Relaxed point defects in As2S3 (P-1)

Each is one defect in a periodic cell, named by the atoms that it adds and removes. Nearby atoms may have rearranged, and its site needn't be the most stable one. Unless it was free, the lattice is the bulk crystal's, which may come from another functional.

Cd in place of one As atom (As23CdS36, charge -1), loosely relaxed in r2SCAN+rVV10:
60
Lattice="5.7815 8.8072 -0.0087 2.4604 -6.6726 9.7195 9.0359 -2.1342 -9.7686" pbc="T T T"
S 12.533 6.138 -7.368
S 11.31 2.127 -7.173
Cd 10.035 0.007 -6.835
As 13.56 4.234 -6.602
S 9.759 -3.517 -6.221
S 7.838 0.641 -5.893
S 6.564 -2.797 -3.696
S 12.371 -2.793 -3.69
S 10.879 1.548 -3.691
S 5.153 1.61 -3.648
As 10.322 -1.902 -3.294
As 12.942 2.426 -3.289
As 7.216 2.466 -3.218
As 10.304 6.863 -3.226
S 9.453 -3.889 -2.61
S 8.005 0.503 -2.371
S 13.764 0.484 -2.43
S 9.503 4.896 -2.412
As 7.503 -3.248 -1.668
As 13.266 -3.228 -1.634
As 10.03 1.141 -1.608
As 4.214 1.175 -1.609
As 15.767 1.15 -1.608
As 7.504 5.579 -1.604
S 12.623 -5.349 -1.179
S 4.833 -0.964 -1.179
S 10.596 -1.024 -1.212
S 12.688 3.414 -1.244
S 6.878 3.452 -1.168
S 1.14 0.852 0.82
S 6.702 1.003 1.147
S 10.304 -3.561 1.186
S 4.615 -3.425 1.214
S 12.336 0.87 1.194
S 4.984 5.418 1.159
As 1.704 -1.17 1.488
As 7.26 -1.155 1.544
As 12.988 -1.268 1.624
As 9.758 3.244 1.61
As 4.029 3.41 1.594
As 9.605 -5.675 1.746
S 7.542 -4.942 2.319
S 9.287 -0.549 2.3
S 3.633 -0.454 2.445
S 7.803 3.912 2.483
As 10.008 -2.523 3.179
As 6.983 1.925 3.218
As 12.645 1.906 3.213
As 4.379 -2.431 3.253
S 6.468 -1.62 3.634
S 4.942 2.784 3.622
S 12.065 -1.676 3.677
S 10.575 2.714 3.663
S 9.081 -0.654 6.052
S 7.591 3.76 6.093
As 3.862 -4.168 6.519
As 7.021 0.211 6.471
S 4.73 -6.162 7.167
S 6.189 -1.775 7.238
S 7.321 1.132 8.529

Cd in place of one As atom (As23CdS36, charge +1), relaxed in r2SCAN+rVV10:
60
Lattice="5.7815 8.8072 -0.0087 2.4604 -6.6726 9.7195 9.0359 -2.1342 -9.7686" pbc="T T T"
S 10.156 -0.903 -8.591
S 12.552 5.978 -7.661
S 10.999 0.376 -7.251
As 13.193 3.992 -6.707
S 9.466 -3.758 -6.205
S 8.079 0.808 -5.862
Cd 8.036 -1.607 -5.543
S 6.566 -2.853 -3.749
S 12.515 -2.689 -3.718
S 5.203 1.691 -3.71
S 11.01 1.689 -3.706
As 4.531 -1.814 -3.262
As 10.478 -1.822 -3.322
As 7.28 2.524 -3.288
As 13.063 2.526 -3.227
S 9.603 -3.815 -2.624
S 9.575 4.994 -2.496
S 8.091 0.557 -2.441
S 13.847 0.584 -2.353
As 7.683 -3.12 -1.704
As 10.097 1.237 -1.662
As 13.384 -3.125 -1.646
As 15.873 1.238 -1.596
As 4.362 1.284 -1.644
As 7.577 5.63 -1.628
S 10.698 -0.926 -1.26
S 12.707 -5.233 -1.199
S 4.974 -0.876 -1.248
S 7 3.483 -1.22
S 12.781 3.605 -1.222
S 4.613 -3.307 1.145
S 12.392 1.082 1.125
S 4.296 5.024 1.127
S 10.523 -3.589 1.222
S 6.811 1 1.16
As 12.823 -1.098 1.473
As 9.777 3.35 1.527
As 7.313 -1.172 1.582
As 1.609 -0.983 1.596
As 4.09 2.76 1.633
As 9.741 -5.643 1.778
S 7.68 -4.792 2.278
S 9.345 -0.565 2.352
S 7.782 3.977 2.384
S 3.485 -0.429 2.634
As 6.909 -6.714 3.166
As 4.381 -2.461 3.235
As 10.135 -2.523 3.193
As 7.114 1.966 3.205
S 6.425 -1.55 3.649
S 12.19 -1.594 3.588
S 10.613 2.866 3.602
S 5.002 2.694 3.692
S 9.174 -0.571 6.035
S 7.687 3.83 6.105
As 3.965 -4.106 6.54
As 7.132 0.302 6.491
S 6.303 -1.683 7.236
S 4.8 -6.069 7.329
S 7.461 1.222 8.558

Cd in place of one As atom (As23CdS36, atomic moments summing to 0.5 μB), loosely relaxed in r2SCAN+rVV10:
60
Lattice="5.7815 8.8072 -0.0087 2.4604 -6.6726 9.7195 9.0359 -2.1342 -9.7686" pbc="T T T"
S 10.154 -0.912 -8.582
S 12.539 5.978 -7.717
S 11.018 0.374 -7.263
As 13.179 4.029 -6.692
S 9.418 -3.71 -6.143
S 8.149 0.809 -5.906
Cd 7.731 -1.526 -5.446
S 6.498 -2.94 -3.842
S 5.209 1.719 -3.751
S 12.457 -2.701 -3.696
S 11.02 1.74 -3.714
As 4.599 -1.865 -3.373
As 7.28 2.543 -3.303
As 10.381 -1.929 -3.211
As 13.042 2.65 -3.189
S 13.861 0.632 -2.476
S 9.548 5.004 -2.543
S 8.089 0.586 -2.448
S 9.685 -3.88 -2.318
As 13.379 -3.131 -1.653
As 4.381 1.22 -1.683
As 10.098 1.277 -1.686
As 15.853 1.275 -1.651
As 7.58 5.661 -1.672
S 5.062 -0.896 -1.328
S 12.815 -5.28 -1.198
As 7.855 -3.234 -1.184
S 10.697 -0.871 -1.223
S 6.973 3.523 -1.245
S 12.846 3.491 -1.065
S 4.629 -3.304 1.131
S 6.796 1.023 1.148
S 12.365 1.044 1.117
S 4.297 5.064 1.122
S 10.636 -3.635 1.229
As 12.811 -1.129 1.479
As 9.797 3.352 1.499
As 7.245 -1.169 1.585
As 4.1 2.801 1.602
As 9.789 -5.667 1.743
As 1.537 -1.003 1.658
S 7.721 -4.812 2.248
S 9.305 -0.605 2.303
S 7.802 3.989 2.349
S 3.456 -0.45 2.625
As 6.931 -6.726 3.136
As 4.342 -2.473 3.225
As 10.132 -2.547 3.16
As 7.115 1.987 3.183
S 12.152 -1.588 3.603
S 10.636 2.857 3.572
S 6.374 -1.545 3.663
S 5.006 2.721 3.664
S 9.153 -0.546 5.995
S 7.717 3.87 6.067
As 4.013 -4.118 6.519
As 7.117 0.334 6.461
S 6.307 -1.648 7.219
S 4.816 -6.103 7.269
S 7.46 1.266 8.515

Cd in place of one As atom (As23CdS36, charge +3), loosely relaxed in r2SCAN+rVV10:
60
Lattice="5.7815 8.8072 -0.0087 2.4604 -6.6726 9.7195 9.0359 -2.1342 -9.7686" pbc="T T T"
S 9.934 -1.159 -8.615
S 10.962 1.804 -7.357
As 13.01 4.415 -6.856
As 10.213 -0.196 -6.557
S 9.164 -3.521 -6.239
S 8.128 0.628 -6.089
S 12.383 -2.826 -3.786
S 10.859 1.633 -3.669
S 6.627 -2.802 -3.603
S 5.16 1.634 -3.487
As 12.869 2.633 -3.348
As 10.384 -1.93 -3.166
As 4.572 -1.968 -3.094
As 7.255 2.435 -3.092
S 13.929 0.635 -2.808
S 9.561 -3.883 -2.386
S 9.525 4.871 -2.352
S 8.099 0.461 -2.273
As 13.369 -3.369 -1.836
As 15.892 1.292 -1.842
As 7.539 -3.254 -1.561
As 10.087 1.246 -1.568
As 7.54 5.557 -1.533
As 4.292 1.078 -1.414
S 12.731 -5.391 -1.204
S 12.737 3.366 -1.218
S 10.828 -0.904 -1.093
S 6.933 3.426 -1.07
S 4.939 -1.04 -1.044
Cd 13.489 -0.925 -0.711
S 4.503 5.488 1.008
S 4.649 -3.548 1.22
S 10.238 -3.416 1.155
S 6.571 0.958 1.176
As 3.916 3.323 1.523
As 9.813 -5.632 1.553
As 1.418 -1.185 1.6
As 7.208 -1.174 1.579
S 14.384 -0.333 1.604
As 9.875 3.131 1.715
S 7.624 -5.26 2.17
S 9.201 -0.488 2.441
S 12.451 -0.042 2.397
S 7.869 3.842 2.441
S 3.392 -0.584 2.497
As 4.293 -2.558 3.237
As 9.976 -2.478 3.185
As 6.869 1.933 3.202
S 4.859 2.949 3.549
S 6.341 -1.651 3.632
S 12.069 -1.51 3.746
As 7.114 -6.646 3.821
S 10.732 2.718 3.869
S 7.819 3.774 5.931
S 9.193 -0.65 6.082
As 7.122 0.169 6.353
As 4.106 -4.306 6.536
S 6.335 -1.802 7.181
S 4.751 -6.259 7.484
S 7.278 1.223 8.436

Cd in place of one As atom (As23CdS36, charge +2, atomic moments summing to 0.7 μB), loosely relaxed in r2SCAN+rVV10:
60
Lattice="5.7815 8.8072 -0.0087 2.4604 -6.6726 9.7195 9.0359 -2.1342 -9.7686" pbc="T T T"
S 10.005 -1.064 -8.585
S 10.938 1.871 -7.226
As 12.994 4.669 -7.037
As 10.176 -0.154 -6.499
S 9.266 -3.564 -6.23
S 8.079 0.642 -6.07
S 12.414 -2.795 -3.707
S 6.67 -2.883 -3.585
S 10.931 1.57 -3.604
S 5.224 1.546 -3.516
As 12.957 2.526 -3.263
As 4.619 -2.014 -3.108
As 10.377 -1.961 -3.144
As 7.284 2.407 -3.097
S 13.997 0.522 -2.654
S 9.581 -3.926 -2.36
S 9.596 4.819 -2.356
S 8.109 0.423 -2.268
As 13.465 -3.278 -1.771
As 15.992 1.196 -1.751
As 7.559 -3.306 -1.528
As 10.088 1.208 -1.525
As 7.608 5.516 -1.543
As 4.365 1.09 -1.44
S 12.793 -5.304 -1.157
S 12.778 3.307 -1.156
S 4.95 -1.057 -1.064
S 10.797 -0.948 -1.061
S 6.974 3.398 -1.071
Cd 13.412 -0.837 -0.433
S 4.476 5.439 0.983
S 10.125 -3.437 1.114
S 4.537 -3.521 1.231
S 6.453 0.948 1.23
S 14.977 -0.169 1.455
As 9.728 -5.645 1.572
As 7.084 -1.195 1.611
As 1.425 -1.121 1.609
As 3.854 3.343 1.613
As 9.766 3.154 1.734
S 12.077 0.24 2.068
S 7.58 -5.194 2.235
S 9.071 -0.474 2.421
S 7.748 3.852 2.438
S 3.397 -0.566 2.544
As 9.997 -2.408 3.126
As 6.805 1.944 3.244
As 4.224 -2.561 3.274
S 12.107 -1.366 3.306
As 6.91 -6.829 3.606
S 4.808 2.945 3.643
S 6.291 -1.7 3.68
S 10.611 2.808 3.868
S 7.841 3.814 6.014
S 9.273 -0.754 6.054
As 7.238 0.16 6.335
As 4.131 -4.234 6.577
S 6.38 -1.797 7.169
S 4.795 -6.196 7.485
S 7.474 1.141 8.396
